Relaxed structures from a DFT study of an O vacancy holding one H in amorphous In2O3

They can include metastable forms and reference structures, such as a clean host or a free molecule. Learned potentials proposed many of the starting structures, and made any amorphous part.

A periodic cell (HIn72O107, charge +1), relaxed in HSE06:
180
Lattice="13.4489 0 0 0 13.4489 0 0 0 13.4489" pbc="T T T"
In 5.187 0.699 0.167
O 9.147 3.843 0.244
In 2.271 12.514 0.194
In 2.369 7.542 0.345
In 13.321 10.325 0.307
O 4.104 6.493 0.383
O 9.744 0.528 0.52
In 5.282 10.464 0.561
O 6.877 1.667 0.817
In 10.784 8.259 0.826
O 12.165 1.668 0.893
O 3.359 0.634 1.087
O 7.141 7.503 1.125
In 11.723 13.027 1.126
In 8.02 5.494 1.217
O 1.486 9.176 1.186
O 3.538 11.33 1.227
In 8.601 12.085 1.206
O 0.441 12.313 1.331
In 10.171 2.437 1.373
O 7.186 10.52 1.397
In 2.175 2.244 1.522
O 1.038 6.366 1.453
In 12.71 5.026 1.646
O 3.53 3.879 1.712
O 4.401 8.903 1.655
O 12.302 9.44 1.938
O 10.437 11.626 1.982
O 11.643 6.731 2.078
In 5.143 7.051 2.126
O 0.713 3.62 2.199
O 6.188 5.144 2.532
O 11.359 3.68 2.716
O 9.661 8.662 2.699
In 7.639 8.995 2.687
In 2.838 9.979 2.681
In 13.441 7.857 2.832
In 7.327 1.426 2.902
O 7.754 12.906 2.888
O 8.874 2.696 2.979
In 2.025 5.154 2.98
In 12.823 2.237 3.197
O 8.877 5.659 3.195
O 12.022 0.279 3.332
O 1.363 1.233 3.289
In 4.794 3.842 3.421
In 11.071 10.229 3.424
In 0.551 12.731 3.435
O 3.578 6.449 3.52
O 5.504 1.966 3.668
O 0.259 5.905 3.865
In 10.422 6.976 3.853
O 6.417 7.687 3.851
O 1.45 8.769 3.996
O 2.112 11.543 4.021
O 2.928 3.717 4.436
In 9.855 3.876 4.398
In 7.068 5.795 4.377
O 12.762 11.271 4.408
O 11.912 8.403 4.453
O 3.926 9.664 4.494
O 7.385 10.062 4.581
O 9.876 11.206 4.874
In 7.594 12.216 4.866
O 5.48 12.563 4.93
O 13.376 3.019 5.095
In 2.979 7.703 5.137
In 1.842 2.019 5.225
In 11.432 12.72 5.244
O 5.507 4.634 5.336
O 10.985 5.46 5.304
O 7.643 0.867 5.382
In 5.695 9.188 5.383
In 5.49 1.072 5.546
In 0.833 10.162 5.513
In 3.657 11.813 5.46
O 10.442 2.283 5.626
In 13.154 5.16 5.669
O 9.528 7.799 5.742
O 13.375 0.29 5.819
O 8.223 4.759 5.773
O 3.306 0.651 6.046
In 8.864 9.784 6.184
In 3.563 4.638 6.314
O 2.074 6.037 6.278
O 4.846 7.572 6.337
In 11.57 8.26 6.524
O 2.029 8.755 6.728
In 12.178 2.184 6.774
O 2.025 11.426 6.803
In 9.034 1.339 6.943
O 12.773 9.862 6.94
O 4.818 10.6 6.921
O 7.794 11.478 6.923
O 10.445 13.125 6.975
O 2.306 3.057 7.067
In 9.32 6.054 7.078
O 12.954 6.81 7.107
O 5.418 2.335 7.193
In 6.608 4.136 7.199
O 12.866 4.091 7.49
In 0.939 13.078 7.52
O 7.51 8.758 7.657
O 10.177 10.208 7.891
O 4.722 5.121 8.002
In 1.413 7.141 7.997
In 3.587 1.653 8.094
In 3.231 9.824 8.094
O 8.05 2.927 8.174
O 7.417 5.923 8.185
In 5.731 7.253 8.176
O 0.016 1.47 8.323
O 10.558 7.456 8.295
In 6.45 10.571 8.317
O 10.747 1.839 8.43
O 10.265 4.775 8.397
In 9.246 12.095 8.49
O 8.066 0.323 8.567
In 12.037 5.705 8.706
In 0.941 3.386 8.793
In 12.171 10.383 8.817
O 2.384 0.101 8.956
O 5.138 9.053 9.137
O 13.107 12.215 9.054
O 2.657 8.092 9.349
In 9.096 8.765 9.254
In 6.768 1.71 9.419
O 0.724 5.612 9.356
O 2.88 3.009 9.634
In 9.717 3.178 9.575
In 11.913 0.642 9.688
O 4.858 1.079 9.688
O 8.169 10.63 9.844
O 2.658 11.017 9.808
O 5.741 11.794 9.837
O 0.084 9.116 9.914
In 4.347 4.617 10.014
In 3.994 12.702 10.162
O 6.257 3.782 10.262
In 7.381 5.615 10.34
O 5.408 6.536 10.317
O 10.376 12.649 10.337
O 10.844 9.566 10.377
O 0.099 3.335 10.738
In 1.084 12.522 10.659
O 8.205 7.518 10.752
O 11.811 6.088 10.871
In 1.932 9.383 10.948
O 8.959 4.443 11.034
In 12.155 8.11 11.044
In 4.642 8.363 11.075
O 13.183 0.454 11.314
O 7.84 1.596 11.265
O 10.852 2.054 11.251
H 2.1 6.785 11.294
In 6.92 11.342 11.441
In 0.305 5.197 11.48
In 2.867 2.285 11.6
O 2.778 0.005 11.736
O 3.154 4.593 11.721
In 9.497 0.533 11.85
In 10.306 10.953 11.846
O 1.379 6.966 11.917
O 6.194 9.451 12.24
O 1.265 11.038 12.231
In 12.846 2.216 12.397
In 10.397 5.099 12.36
O 8.585 12.093 12.475
O 4.751 2.472 12.581
In 7.286 3.034 12.593
In 7.929 8.183 12.72
O 5.567 12.272 12.809
O 12.432 8.515 12.961
O 11.865 11.657 12.953
O 1.418 2.34 13.05
O 12.322 4.499 13.062
O 6.58 4.874 13.117
O 9.508 9.447 13.081
In 4.481 4.523 13.341
O 9.495 6.644 13.421
